Relaxed structures from a DFT study of interstitial Si at the 30° Shockley partial in Si (Fd-3m)

They can include metastable forms and reference structures, such as a clean host or a free molecule. Learned potentials proposed many of the starting structures, and made any amorphous part.

The defect in the perfect supercell (Si577, charge +2), relaxed in r2SCAN:
577
Lattice="20.0042 -18.8602 0 20.0042 18.8602 0 0 0 15.3993" pbc="T T T"
Si 20.008 -16.502 0.004
Si 22.231 -15.72 0.004
Si 15.561 -13.357 0.004
Si 22.227 -13.362 0.004
Si 17.785 -12.574 0.004
Si 24.45 -12.581 0.004
Si 11.116 -10.214 0.004
Si 17.781 -10.217 0.004
Si 24.443 -10.223 0.004
Si 13.338 -9.43 0.004
Si 20.004 -9.433 0.004
Si 26.67 -9.446 0.009
Si 13.337 -7.074 0.004
Si 19.999 -7.076 0.004
Si 26.641 -7.088 0.004
Si 8.893 -6.288 0.004
Si 15.559 -6.288 0.004
Si 22.221 -6.289 0.006
Si 28.873 -6.32 0.041
Si 8.893 -3.931 0.004
Si 15.559 -3.932 0.004
Si 22.218 -3.932 0.003
Si 35.593 -3.935 0.025
Si 4.451 -3.146 0.004
Si 11.116 -3.147 0.004
Si 17.78 -3.145 0.004
Si 24.438 -3.136 0.009
Si 31.142 -3.111 0.041
Si 4.449 -0.789 0.004
Si 11.115 -0.79 0.004
Si 17.781 -0.788 0.003
Si 24.442 -0.78 0.004
Si 31.122 -0.751 0.004
Si 37.795 -0.783 0.006
Si 0.009 0.001 0.004
Si 6.671 -0.005 0.004
Si 13.338 -0.005 0.004
Si 20.002 0 0.004
Si 26.661 0.008 0.009
Si 33.355 0.008 0.009
Si 6.669 2.351 0.004
Si 13.339 2.352 0.004
Si 20.004 2.357 0.004
Si 26.672 2.367 0.004
Si 33.345 2.367 0.005
Si 8.893 3.134 0.004
Si 15.561 3.138 0.004
Si 22.226 3.145 0.004
Si 28.895 3.149 0.006
Si 35.57 3.146 0.004
Si 8.891 5.49 0.006
Si 15.564 5.496 0.004
Si 22.229 5.501 0.004
Si 28.897 5.507 0.004
Si 11.118 6.262 0.007
Si 17.785 6.283 0.004
Si 24.451 6.288 0.004
Si 31.12 6.289 0.004
Si 11.129 8.618 0.024
Si 17.789 8.639 0.004
Si 24.453 8.645 0.004
Si 13.346 9.414 0.003
Si 20.01 9.428 0.004
Si 26.675 9.43 0.004
Si 13.357 11.773 0.029
Si 20.011 11.784 0.004
Si 26.676 11.787 0.004
Si 15.578 12.569 0.003
Si 22.233 12.572 0.004
Si 22.233 14.929 0.004
Si 17.806 15.72 0.007
Si 28.85 -3.898 0.083
Si 18.898 -15.717 1.929
Si 18.894 -13.36 1.929
Si 25.56 -13.366 1.93
Si 14.451 -12.572 1.929
Si 21.117 -12.577 1.929
Si 14.449 -10.216 1.929
Si 21.113 -10.22 1.929
Si 27.781 -10.227 1.934
Si 10.004 -9.43 1.929
Si 16.671 -9.431 1.929
Si 23.336 -9.436 1.931
Si 10.004 -7.073 1.929
Si 16.669 -7.074 1.928
Si 23.33 -7.079 1.929
Si 12.227 -6.288 1.929
Si 18.891 -6.288 1.929
Si 25.553 -6.291 1.939
Si 32.239 -6.294 1.941
Si 5.561 -3.932 1.929
Si 12.226 -3.931 1.928
Si 18.89 -3.931 1.928
Si 25.531 -3.936 1.936
Si 7.783 -3.147 1.929
Si 14.448 -3.146 1.928
Si 21.111 -3.143 1.93
Si 34.467 -3.136 1.933
Si 1.117 -0.787 1.929
Si 7.782 -0.79 1.929
Si 14.449 -0.789 1.928
Si 21.112 -0.786 1.929
Si 27.779 -0.755 1.937
Si 34.461 -0.78 1.934
Si 3.34 -0.002 1.929
Si 10.004 -0.006 1.929
Si 16.67 -0.002 1.928
Si 23.333 0.004 1.931
Si 30.007 0.009 1.939
Si 36.684 0.004 1.93
Si 3.336 2.354 1.929
Si 10.004 2.351 1.929
Si 16.672 2.355 1.929
Si 23.337 2.361 1.929
Si 30.009 2.367 1.929
Si 36.679 2.36 1.93
Si 5.559 3.137 1.929
Si 12.228 3.133 1.93
Si 18.893 3.142 1.929
Si 25.558 3.147 1.93
Si 32.233 3.148 1.931
Si 12.231 5.489 1.934
Si 18.896 5.499 1.929
Si 25.563 5.504 1.928
Si 32.232 5.505 1.929
Si 7.78 6.276 1.93
Si 14.452 6.279 1.929
Si 21.118 6.286 1.928
Si 27.785 6.289 1.929
Si 14.457 8.637 1.933
Si 21.12 8.643 1.929
Si 27.786 8.646 1.929
Si 10 9.413 1.933
Si 16.678 9.425 1.929
Si 23.342 9.43 1.928
Si 16.68 11.782 1.933
Si 23.343 11.786 1.929
Si 18.902 12.572 1.929
Si 25.565 12.572 1.929
Si 18.906 14.928 1.934
Si 21.127 15.716 1.93
Si 30.023 -7.089 1.954
Si 32.25 -3.94 1.954
Si 27.73 -3.105 2.015
Si 20.008 -16.504 3.854
Si 22.23 -15.72 3.853
Si 15.561 -13.358 3.854
Si 22.227 -13.363 3.854
Si 17.784 -12.574 3.854
Si 24.45 -12.58 3.854
Si 11.116 -10.215 3.853
Si 17.781 -10.217 3.853
Si 24.447 -10.223 3.854
Si 13.338 -9.43 3.853
Si 20.004 -9.433 3.854
Si 26.669 -9.439 3.856
Si 13.337 -7.074 3.853
Si 20.001 -7.076 3.853
Si 26.668 -7.082 3.857
Si 8.893 -6.288 3.853
Si 15.559 -6.288 3.853
Si 22.223 -6.289 3.855
Si 28.887 -6.291 3.862
Si 8.894 -3.932 3.853
Si 15.558 -3.932 3.853
Si 22.215 -3.932 3.856
Si 28.904 -3.936 3.875
Si 35.573 -3.932 3.858
Si 4.452 -3.145 3.854
Si 11.116 -3.147 3.853
Si 17.779 -3.144 3.853
Si 24.433 -3.139 3.863
Si 31.119 -3.134 3.862
Si 4.449 -0.789 3.853
Si 11.116 -0.79 3.853
Si 17.78 -0.788 3.853
Si 24.444 -0.782 3.854
Si 31.125 -0.779 3.857
Si 37.793 -0.785 3.854
Si 0.007 0 3.854
Si 6.672 -0.004 3.853
Si 13.338 -0.005 3.854
Si 20.002 0 3.853
Si 26.663 0.014 3.864
Si 33.347 0.006 3.856
Si 6.67 2.353 3.854
Si 13.34 2.351 3.855
Si 20.004 2.357 3.853
Si 26.671 2.369 3.856
Si 33.345 2.363 3.855
Si 8.893 3.136 3.854
Si 15.561 3.139 3.853
Si 22.225 3.145 3.853
Si 28.895 3.148 3.855
Si 35.568 3.146 3.854
Si 8.893 5.494 3.854
Si 15.564 5.496 3.854
Si 22.229 5.502 3.853
Si 28.898 5.505 3.853
Si 11.115 6.277 3.854
Si 17.785 6.283 3.854
Si 24.45 6.289 3.853
Si 31.12 6.289 3.854
Si 11.12 8.635 3.858
Si 17.788 8.64 3.854
Si 24.453 8.645 3.853
Si 13.341 9.422 3.855
Si 20.009 9.428 3.853
Si 26.675 9.43 3.853
Si 13.349 11.778 3.863
Si 20.011 11.785 3.854
Si 26.675 11.787 3.853
Si 15.568 12.572 3.855
Si 22.233 12.572 3.853
Si 22.234 14.929 3.855
Si 17.791 15.718 3.854
Si 18.897 -15.717 5.778
Si 18.894 -13.36 5.778
Si 25.561 -13.365 5.778
Si 14.451 -12.572 5.778
Si 21.117 -12.577 5.778
Si 14.449 -10.216 5.778
Si 21.114 -10.22 5.778
Si 27.784 -10.225 5.778
Si 10.005 -9.43 5.778
Si 16.671 -9.431 5.778
Si 23.336 -9.435 5.778
Si 10.004 -7.073 5.778
Si 16.669 -7.075 5.778
Si 23.333 -7.078 5.778
Si 30.014 -7.082 5.779
Si 12.227 -6.288 5.778
Si 18.892 -6.288 5.778
Si 25.554 -6.29 5.778
Si 32.232 -6.289 5.778
Si 5.562 -3.931 5.778
Si 12.226 -3.932 5.778
Si 18.887 -3.932 5.778
Si 25.555 -3.934 5.778
Si 32.24 -3.933 5.779
Si 7.784 -3.146 5.778
Si 14.449 -3.147 5.778
Si 21.106 -3.142 5.779
Si 27.773 -3.136 5.779
Si 34.46 -3.14 5.779
Si 1.116 -0.787 5.778
Si 7.782 -0.789 5.778
Si 14.449 -0.79 5.778
Si 21.111 -0.786 5.778
Si 27.786 -0.779 5.778
Si 34.46 -0.783 5.778
Si 3.339 -0.003 5.778
Si 10.005 -0.005 5.778
Si 16.67 -0.002 5.778
Si 23.332 0.004 5.778
Si 30.007 0.007 5.778
Si 36.682 0.002 5.778
Si 3.336 2.354 5.778
Si 10.004 2.352 5.778
Si 16.672 2.355 5.778
Si 23.337 2.361 5.778
Si 30.01 2.364 5.778
Si 36.679 2.359 5.778
Si 5.559 3.138 5.778
Si 12.227 3.137 5.778
Si 18.893 3.142 5.778
Si 32.233 3.148 5.778
Si 25.557 3.152 5.779
Si 12.229 5.495 5.778
Si 18.896 5.498 5.778
Si 25.562 5.507 5.778
Si 32.232 5.504 5.778
Si 7.78 6.278 5.778
Si 14.451 6.28 5.778
Si 21.118 6.286 5.778
Si 27.785 6.288 5.778
Si 14.455 8.637 5.778
Si 21.12 8.643 5.778
Si 27.787 8.645 5.778
Si 10.001 9.421 5.779
Si 16.676 9.426 5.778
Si 23.342 9.429 5.778
Si 16.68 11.783 5.778
Si 23.343 11.786 5.778
Si 18.901 12.572 5.778
Si 25.565 12.572 5.778
Si 18.9 14.929 5.778
Si 21.122 15.716 5.778
Si 20.008 -16.504 7.703
Si 22.23 -15.72 7.703
Si 15.561 -13.358 7.703
Si 22.227 -13.363 7.703
Si 17.784 -12.574 7.703
Si 24.45 -12.579 7.702
Si 11.116 -10.215 7.703
Si 17.781 -10.217 7.703
Si 24.447 -10.223 7.702
Si 13.338 -9.431 7.703
Si 20.004 -9.433 7.703
Si 26.669 -9.439 7.7
Si 13.337 -7.074 7.703
Si 20.001 -7.076 7.703
Si 26.668 -7.082 7.698
Si 8.894 -6.288 7.703
Si 15.559 -6.289 7.703
Si 22.223 -6.289 7.702
Si 28.887 -6.291 7.695
Si 8.894 -3.932 7.703
Si 15.558 -3.932 7.704
Si 22.215 -3.932 7.701
Si 28.904 -3.936 7.683
Si 35.574 -3.932 7.699
Si 4.452 -3.145 7.702
Si 11.116 -3.147 7.703
Si 17.779 -3.145 7.704
Si 24.434 -3.139 7.693
Si 31.119 -3.134 7.695
Si 4.449 -0.789 7.703
Si 11.116 -0.79 7.703
Si 17.78 -0.788 7.703
Si 24.444 -0.782 7.702
Si 31.125 -0.779 7.699
Si 37.793 -0.786 7.702
Si 0.007 0 7.703
Si 6.672 -0.004 7.703
Si 13.338 -0.005 7.702
Si 20.002 0 7.703
Si 26.663 0.013 7.693
Si 33.347 0.006 7.7
Si 6.67 2.353 7.703
Si 13.339 2.351 7.702
Si 20.004 2.357 7.703
Si 26.671 2.369 7.701
Si 33.345 2.363 7.702
Si 8.893 3.136 7.703
Si 15.561 3.139 7.703
Si 22.225 3.145 7.703
Si 28.895 3.148 7.702
Si 35.568 3.146 7.702
Si 8.893 5.493 7.702
Si 15.564 5.496 7.702
Si 22.229 5.502 7.703
Si 28.898 5.505 7.703
Si 11.115 6.277 7.703
Si 17.785 6.283 7.703
Si 24.45 6.288 7.704
Si 31.12 6.289 7.703
Si 11.12 8.635 7.699
Si 17.788 8.64 7.702
Si 24.453 8.645 7.704
Si 13.341 9.422 7.701
Si 20.009 9.428 7.703
Si 26.675 9.43 7.703
Si 13.35 11.778 7.693
Si 20.011 11.785 7.702
Si 26.676 11.787 7.703
Si 15.568 12.572 7.701
Si 22.233 12.572 7.703
Si 22.234 14.929 7.702
Si 17.791 15.718 7.703
Si 27.73 -3.106 9.543
Si 18.898 -15.717 9.627
Si 18.894 -13.36 9.628
Si 25.56 -13.366 9.627
Si 14.451 -12.572 9.628
Si 21.117 -12.577 9.627
Si 14.449 -10.216 9.628
Si 21.113 -10.22 9.628
Si 27.781 -10.227 9.622
Si 10.005 -9.43 9.628
Si 16.671 -9.431 9.628
Si 23.336 -9.436 9.626
Si 10.004 -7.073 9.628
Si 16.669 -7.075 9.628
Si 23.33 -7.079 9.627
Si 30.023 -7.089 9.602
Si 12.227 -6.288 9.628
Si 18.891 -6.288 9.627
Si 25.553 -6.291 9.617
Si 32.239 -6.294 9.615
Si 5.561 -3.932 9.628
Si 12.226 -3.932 9.628
Si 18.89 -3.932 9.629
Si 25.531 -3.936 9.62
Si 32.25 -3.94 9.602
Si 7.783 -3.147 9.628
Si 14.448 -3.146 9.628
Si 21.111 -3.143 9.627
Si 34.467 -3.136 9.624
Si 1.117 -0.787 9.627
Si 7.782 -0.79 9.627
Si 14.449 -0.789 9.628
Si 21.112 -0.786 9.628
Si 27.779 -0.756 9.62
Si 34.461 -0.78 9.622
Si 3.34 -0.002 9.627
Si 10.004 -0.006 9.628
Si 16.67 -0.002 9.628
Si 23.332 0.004 9.626
Si 30.008 0.009 9.617
Si 36.684 0.003 9.626
Si 3.336 2.354 9.627
Si 10.004 2.351 9.627
Si 16.672 2.354 9.628
Si 23.337 2.36 9.628
Si 30.009 2.367 9.628
Si 36.679 2.36 9.627
Si 5.559 3.138 9.627
Si 12.228 3.132 9.626
Si 18.893 3.142 9.628
Si 25.558 3.147 9.627
Si 32.233 3.148 9.626
Si 12.231 5.488 9.623
Si 18.896 5.498 9.628
Si 25.563 5.504 9.629
Si 32.232 5.505 9.628
Si 7.78 6.276 9.626
Si 14.452 6.279 9.628
Si 21.118 6.286 9.628
Si 27.785 6.289 9.628
Si 14.457 8.637 9.623
Si 21.12 8.643 9.627
Si 27.786 8.646 9.628
Si 10 9.413 9.623
Si 16.678 9.425 9.627
Si 23.342 9.43 9.628
Si 16.681 11.782 9.623
Si 23.343 11.786 9.628
Si 18.902 12.572 9.628
Si 25.565 12.572 9.628
Si 18.907 14.928 9.623
Si 21.127 15.717 9.626
Si 26.67 -9.446 11.547
Si 28.874 -6.32 11.515
Si 28.851 -3.898 11.475
Si 35.592 -3.935 11.532
Si 24.438 -3.136 11.547
Si 31.142 -3.112 11.515
Si 37.795 -0.783 11.55
Si 26.661 0.008 11.548
Si 33.355 0.008 11.547
Si 11.118 6.262 11.549
Si 11.129 8.618 11.532
Si 13.357 11.773 11.526
Si 17.806 15.72 11.549
Si 20.008 -16.502 11.552
Si 22.231 -15.72 11.552
Si 15.561 -13.357 11.553
Si 22.227 -13.362 11.552
Si 17.785 -12.574 11.553
Si 24.451 -12.581 11.552
Si 11.116 -10.214 11.553
Si 17.781 -10.217 11.553
Si 24.443 -10.223 11.552
Si 13.338 -9.431 11.553
Si 20.004 -9.433 11.552
Si 13.337 -7.074 11.553
Si 19.999 -7.076 11.552
Si 26.642 -7.088 11.552
Si 8.893 -6.288 11.553
Si 15.559 -6.288 11.553
Si 22.221 -6.289 11.551
Si 8.893 -3.932 11.553
Si 15.558 -3.932 11.553
Si 22.218 -3.932 11.553
Si 4.451 -3.146 11.553
Si 11.116 -3.147 11.553
Si 17.78 -3.145 11.553
Si 4.449 -0.789 11.552
Si 11.115 -0.79 11.553
Si 17.781 -0.788 11.553
Si 24.442 -0.78 11.553
Si 31.122 -0.752 11.552
Si 0.009 0.001 11.552
Si 6.671 -0.005 11.552
Si 13.338 -0.005 11.553
Si 20.002 0 11.553
Si 6.669 2.352 11.552
Si 13.339 2.351 11.552
Si 20.004 2.357 11.553
Si 26.672 2.367 11.553
Si 33.344 2.367 11.552
Si 8.893 3.134 11.552
Si 15.561 3.138 11.553
Si 22.225 3.145 11.553
Si 28.895 3.15 11.551
Si 35.57 3.146 11.552
Si 8.891 5.491 11.55
Si 15.564 5.495 11.552
Si 22.229 5.501 11.553
Si 28.897 5.507 11.553
Si 17.785 6.282 11.553
Si 24.451 6.288 11.553
Si 31.12 6.289 11.553
Si 17.789 8.639 11.552
Si 24.453 8.645 11.553
Si 13.346 9.414 11.553
Si 20.01 9.428 11.553
Si 26.675 9.43 11.553
Si 20.012 11.784 11.552
Si 26.675 11.787 11.553
Si 15.577 12.57 11.553
Si 22.233 12.572 11.553
Si 22.234 14.929 11.552
Si 18.902 -15.714 13.478
Si 18.895 -13.358 13.478
Si 25.555 -13.371 13.478
Si 14.451 -12.572 13.478
Si 21.118 -12.576 13.478
Si 14.449 -10.215 13.478
Si 21.112 -10.219 13.478
Si 27.761 -10.242 13.478
Si 10.004 -9.43 13.478
Si 16.672 -9.431 13.478
Si 23.336 -9.437 13.478
Si 30.009 -7.178 13.478
Si 10.004 -7.073 13.478
Si 16.669 -7.074 13.478
Si 23.322 -7.081 13.477
Si 12.226 -6.288 13.478
Si 18.891 -6.288 13.478
Si 25.544 -6.294 13.477
Si 32.276 -6.32 13.477
Si 30.015 -4.721 13.479
Si 5.561 -3.931 13.478
Si 12.226 -3.932 13.478
Si 18.889 -3.931 13.478
Si 25.529 -3.94 13.477
Si 32.329 -3.896 13.478
Si 7.783 -3.146 13.478
Si 14.448 -3.146 13.478
Si 21.11 -3.142 13.478
Si 27.739 -3.112 13.478
Si 34.564 -3.106 13.478
Si 1.116 -0.788 13.478
Si 7.782 -0.79 13.478
Si 14.449 -0.789 13.478
Si 21.111 -0.786 13.478
Si 27.783 -0.753 13.478
Si 34.468 -0.756 13.478
Si 3.339 -0.004 13.478
Si 10.005 -0.005 13.478
Si 16.67 -0.003 13.478
Si 23.332 0.004 13.478
Si 30.008 0.018 13.477
Si 36.696 0.011 13.478
Si 3.335 2.353 13.478
Si 10.004 2.352 13.478
Si 16.672 2.354 13.478
Si 23.337 2.361 13.478
Si 30.009 2.375 13.478
Si 36.682 2.367 13.478
Si 5.558 3.133 13.478
Si 12.227 3.134 13.478
Si 18.893 3.141 13.478
Si 25.558 3.147 13.478
Si 32.234 3.149 13.478
Si 12.231 5.491 13.478
Si 18.896 5.498 13.478
Si 25.562 5.505 13.478
Si 32.232 5.506 13.478
Si 7.776 6.263 13.478
Si 14.453 6.277 13.477
Si 21.118 6.286 13.478
Si 27.785 6.289 13.478
Si 14.459 8.634 13.477
Si 21.12 8.642 13.478
Si 27.786 8.646 13.478
Si 10.004 9.312 13.478
Si 16.68 9.423 13.478
Si 23.342 9.429 13.478
Si 16.683 11.78 13.477
Si 23.343 11.786 13.478
Si 18.904 12.571 13.477
Si 25.565 12.572 13.478
Si 18.904 14.928 13.478
Si 21.125 15.716 13.478
